Co2CrTe4 (P-42m)

This crystal was derived from Cu2CrS4 (P-42m; itself a constructed crystal) by replacing Cu by Co, then replacing S by Te.

Our DFT code relaxed the cell in rVV10, with our DFT code's soft PAW datasets, plane waves to 420 eV, Gaussian smearing of 0.1 eV. That geometry also served for the hybrid HISS (our DFT code). A copy was also relaxed with r2SCAN+rVV10 (our DFT code).

Computing times, on virtual CPUs of a shared AMD EPYC server
Method | k-points | One run
rVV10 (our DFT code) | 7×7×7 | 2.2 min on 1 CPU
r2SCAN+rVV10 (our DFT code) | 7×7×7 | 59 s on 2 CPUs
HISS (our DFT code) | 4×4×4 | 1.9 min on 4 CPUs
PBEsol+DMFT (w2dynamics) | 6×6×6 | not given
One run is the wall time to compute the 7-atom cell from scratch, at fixed geometry with those k-points, plus any analysis of its bands, orbitals and charges, which differs between methods. DMFT's k-points and times are for primitive cells, which can have fewer atoms, and one run covers its bands and all the iterations of its loop.

A machine-learned potential finds that this structure, once disturbed, distorts and gains at least 7 meV per atom. HISS is a doubly range-separated hybrid on PBE, with exact exchange only at middle range. Bulk Co2CrTe4 was computed with parallel spins. At its relaxed geometry under rVV10, the lower of two antiparallel starts ends about 15 meV per magnetic atom lower, so the moment, gap and stability given are not the ground state's. The geometry comes from the rVV10 functional, which tends to make lattice constants too large, by up to about 3%.

{"space_group": "P-42m (No. 111)", "abc_angstrom": [5.49, 5.49, 6.054], "angles": [90, 90, 90], "sites": [["Te", "4n", 0.2505, 0.2505, 0.2616], ["Cr", "1a", 0, 0, 0], ["Co", "2e", 0, 0.5, 0]]}

At 0 K, rVV10 finds no imaginary vibration at the zone centre, though r2SCAN+rVV10 finds it unstable in this magnetic order. In rVV10 it is unstable against its elements.

Property | Method and value
Formation energy (eV/atom) | rVV10 gives 0.048
Spin moment per atom (μB) | rVV10 gives 0.29, HISS gives 0.57, r2SCAN+rVV10 gives 0.79
Volume per atom (Å³) | rVV10 gives 26.07
Bulk modulus (GPa) | rVV10 gives 26

It has no band gap in rVV10, and the states at the Fermi level are mainly Co d and Cr d. The hybrid HSE06 in our DFT code has no result, as its electronic state failed the program's own checks. The hybrid HSE06 in the program VASP has no result, as it failed a test of convergence. Dynamical mean-field theory (PBEsol+DMFT in w2dynamics; U = 8.1 eV and J = 0.88 eV on Co d; U = 5.7 eV and J = 0.7 eV on Cr d; a static U of 2 eV on Te p) describes the paramagnet at 600 K. Such results depend on U and J, and some true Mott insulators stay metals. The paramagnet is a Fermi liquid. It has a mass enhancement of 2.2 and unscreened d moments of up to 0.9 μB.